Relaxed structures from a DFT study of CH2C adsorbed on Rh(111)

They can include metastable forms and reference structures, such as a clean host or a free molecule. Learned potentials proposed many of the starting structures, and made any amorphous part.

A slab (C2H2Rh64), relaxed in rev-vdW-DF2 with the first 32 atoms held:
68
Lattice="10.7803 0 0 -5.3901 9.336 0 0 0 22.5" pbc="T T F"
Rh 0 1.556 6
Rh 2.695 1.556 6
Rh 5.39 1.556 6
Rh 8.085 1.556 6
Rh -1.347 3.89 6
Rh 1.347 3.89 6
Rh 4.043 3.89 6
Rh 6.738 3.89 6
Rh -2.695 6.224 6
Rh 0 6.224 6
Rh 2.695 6.224 6
Rh 5.39 6.224 6
Rh -4.043 8.558 6
Rh -1.348 8.558 6
Rh 1.348 8.558 6
Rh 4.043 8.558 6
Rh 1.347 0.778 8.2
Rh 4.043 0.778 8.2
Rh 6.738 0.778 8.2
Rh 9.433 0.778 8.2
Rh 0 3.112 8.2
Rh 2.695 3.112 8.2
Rh 5.39 3.112 8.2
Rh 8.085 3.112 8.2
Rh -1.347 5.446 8.2
Rh 1.347 5.446 8.2
Rh 4.043 5.446 8.2
Rh 6.738 5.446 8.2
Rh -2.695 7.78 8.2
Rh 0 7.78 8.2
Rh 2.695 7.78 8.2
Rh 5.39 7.78 8.2
Rh 2.693 0.012 10.384
Rh 5.379 0.013 10.367
Rh 8.077 0.004 10.364
Rh 10.776 0.003 10.364
Rh 1.352 2.333 10.38
Rh 4.042 2.341 10.36
Rh 6.729 2.342 10.361
Rh 9.429 2.335 10.371
Rh 0.001 4.667 10.36
Rh 2.694 4.659 10.368
Rh 5.391 4.662 10.366
Rh 8.077 4.669 10.363
Rh -1.353 7.011 10.361
Rh 1.342 7.005 10.371
Rh 4.038 7.001 10.366
Rh 6.73 7.008 10.367
Rh -0.028 1.555 12.536
Rh 8.074 1.561 12.541
Rh -1.358 3.897 12.529
Rh 1.301 3.915 12.525
Rh 6.765 3.913 12.529
Rh -2.701 6.228 12.528
Rh -0.009 6.231 12.529
Rh 2.69 6.228 12.536
Rh 5.377 6.224 12.539
Rh -4.063 8.548 12.534
Rh -1.355 8.526 12.524
Rh 1.34 8.561 12.537
Rh 4.031 8.559 12.529
Rh 2.635 1.533 12.618
Rh 5.434 1.534 12.623
Rh 4.034 3.944 12.623
C 4.091 2.363 13.793
C 3.193 1.86 14.749
H 3.413 0.92 15.265
H 2.503 2.536 15.263

A slab (C2H2Rh64), relaxed in rev-vdW-DF2 with the first 32 atoms held:
68
Lattice="10.7803 0 0 -5.3901 9.336 0 0 0 22.5" pbc="T T F"
Rh 0 1.556 6
Rh 2.695 1.556 6
Rh 5.39 1.556 6
Rh 8.085 1.556 6
Rh -1.347 3.89 6
Rh 1.347 3.89 6
Rh 4.043 3.89 6
Rh 6.738 3.89 6
Rh -2.695 6.224 6
Rh 0 6.224 6
Rh 2.695 6.224 6
Rh 5.39 6.224 6
Rh -4.043 8.558 6
Rh -1.348 8.558 6
Rh 1.348 8.558 6
Rh 4.043 8.558 6
Rh 1.347 0.778 8.2
Rh 4.043 0.778 8.2
Rh 6.738 0.778 8.2
Rh 9.433 0.778 8.2
Rh 0 3.112 8.2
Rh 2.695 3.112 8.2
Rh 5.39 3.112 8.2
Rh 8.085 3.112 8.2
Rh -1.347 5.446 8.2
Rh 1.347 5.446 8.2
Rh 4.043 5.446 8.2
Rh 6.738 5.446 8.2
Rh -2.695 7.78 8.2
Rh 0 7.78 8.2
Rh 2.695 7.78 8.2
Rh 5.39 7.78 8.2
Rh 2.687 0.007 10.365
Rh 5.391 0.006 10.363
Rh 8.09 0.003 10.375
Rh 10.772 0.005 10.368
Rh 1.345 2.34 10.357
Rh 4.039 2.34 10.367
Rh 6.739 2.333 10.39
Rh 9.433 2.328 10.375
Rh -0.009 4.665 10.366
Rh 2.689 4.672 10.366
Rh 5.383 4.668 10.367
Rh 8.08 4.665 10.363
Rh -1.355 7.006 10.361
Rh 1.346 7.011 10.366
Rh 4.036 7.002 10.357
Rh 6.728 7.006 10.365
Rh 2.667 1.564 12.534
Rh 5.357 1.564 12.534
Rh -1.361 3.935 12.53
Rh 1.327 3.886 12.527
Rh 4.022 3.902 12.533
Rh 6.714 3.914 12.533
Rh -2.704 6.227 12.527
Rh -0.005 6.227 12.528
Rh 2.688 6.244 12.527
Rh 5.369 6.245 12.534
Rh -4.009 8.538 12.537
Rh 1.301 8.548 12.53
Rh -1.355 8.565 12.527
Rh 0.018 1.557 12.635
Rh 4.05 8.541 12.636
Rh 8.002 1.604 12.65
C 9.458 0.763 13.84
C 8.56 1.284 14.781
H 7.854 0.621 15.293
H 8.787 2.224 15.293
